Relaxed crystal structures

Cu6IrO8Cl (Fm-3m), relaxed in r2SCAN:
{"group": "Fm-3m", "cell": {"a": 9.045}, "sites": [["Cu", "24d", 0, 0.25, 0.25], ["Ir", "4a", 0, 0, 0], ["O", "32f", 0.1352, 0.1352, 0.1352], ["Cl", "4b", 0.5, 0.5, 0.5]]}

Sr2Cu3O4Cl2 (I4/mmm), relaxed in r2SCAN:
{"group": "I4/mmm", "cell": {"a": 5.433, "c": 12.837}, "sites": [["Cu", "4c", 0, 0.5, 0], ["Cu", "2a", 0, 0, 0], ["O", "8h", 0.2516, 0.2516, 0], ["Sr", "4e", 0, 0, 0.3624], ["Cl", "4d", 0, 0.5, 0.25]]}

CaCuO2 (P4/mmm), relaxed in r2SCAN:
{"group": "P4/mmm", "cell": {"a": 3.837, "c": 3.162}, "sites": [["Ca", "1a", 0, 0, 0], ["Cu", "1d", 0.5, 0.5, 0.5], ["O", "2e", 0, 0.5, 0.5]]}

CuO (P42/mmc), relaxed in r2SCAN:
{"group": "P4_2/mmc", "cell": {"a": 2.894, "c": 5.141}, "sites": [["Cu", "2c", 0, 0.5, 0], ["O", "2e", 0, 0, 0.25]]}

CuFeO2 (Pna21), relaxed in r2SCAN:
{"group": "Pna2_1", "cell": {"a": 5.43, "b": 6.297, "c": 5.403}, "sites": [["Fe", "4a", 0.0855, 0.1205, 0], ["Cu", "4a", 0.4358, 0.1508, 0.5334], ["O", "4a", 0.4152, 0.1309, 0.8956], ["O", "4a", 0.0779, 0.1092, 0.3474]]}

PbCuO2 (Imma), relaxed in r2SCAN:
{"group": "Imma", "cell": {"a": 8.738, "b": 5.386, "c": 4.815}, "sites": [["Pb", "4e", 0, 0.25, 0.7593], ["Cu", "4c", 0.25, 0.25, 0.25], ["O", "8f", 0.3365, 0, 0]]}

TlBiCu2O4 (Imm2), relaxed in r2SCAN:
{"group": "Imm2", "cell": {"a": 8.833, "b": 5.371, "c": 4.758}, "sites": [["Bi", "2a", 0, 0, 0.715], ["Tl", "2b", 0, 0.5, 0.1787], ["Cu", "4c", 0.2582, 0, 0.2428], ["O", "8e", 0.3392, 0.2568, -0.0099]]}

NaBiCu2O4 (Imm2), relaxed in r2SCAN:
{"group": "Imm2", "cell": {"a": 6.871, "b": 5.438, "c": 5.392}, "sites": [["Bi", "2a", 0, 0, 0.715], ["Na", "2b", 0, 0.5, 0.254], ["Cu", "4c", 0.2524, 0, 0.2435], ["O", "8e", 0.2905, 0.2606, 0.0041]]}

CuNiO2 (I41/amd), relaxed in r2SCAN:
{"group": "I4_1/amd", "origin": 2, "cell": {"a": 5.656, "c": 9.467}, "sites": [["Cu", "8d", 0, 0, 0.5], ["Ni", "8c", 0, 0, 0], ["O", "16h", 0, 0.4862, 0.2171]]}

LiCu2FeO4 (C2/c), relaxed in r2SCAN:
{"group": "C2/c", "cell": {"a": 7.936, "b": 7.824, "c": 6.182, "beta": 127.67}, "sites": [["Fe", "4a", 0, 0, 0], ["Li", "4c", 0.25, 0.25, 0], ["Cu", "4b", 0, 0.5, 0], ["Cu", "4d", 0.25, 0.25, 0.5], ["O", "8f", 0.4814, 0.2484, 0.4745], ["O", "8f", 0.2176, 0.0043, 0.4238]]}

Cu2Ni3O5 (C2/c), relaxed in r2SCAN:
{"group": "C2/c", "cell": {"a": 4.983, "b": 3.026, "c": 24.772, "beta": 92.68}, "sites": [["Ni", "4a", 0, 0, 0], ["Ni", "8f", 0.3501, 0.0015, 0.0969], ["Cu", "8f", 0.7584, 0.8268, 0.1978], ["O", "8f", 0.6753, -0.0005, 0.0484], ["O", "8f", 0.0188, 0.0211, 0.1434], ["O", "4e", 0, 0.1259, 0.25]]}

CaCu3O4 (Pm-3n), relaxed in r2SCAN:
{"group": "Pm-3n", "cell": {"a": 5.545}, "sites": [["Ca", "2a", 0, 0, 0], ["Cu", "6c", 0.25, 0, 0.5], ["O", "8e", 0.25, 0.25, 0.25]]}

PbCu6O8 (Fm-3m), relaxed in r2SCAN:
{"group": "Fm-3m", "cell": {"a": 9.238}, "sites": [["Cu", "24d", 0, 0.25, 0.25], ["Pb", "4a", 0, 0, 0], ["O", "32f", 0.143, 0.143, 0.143]]}
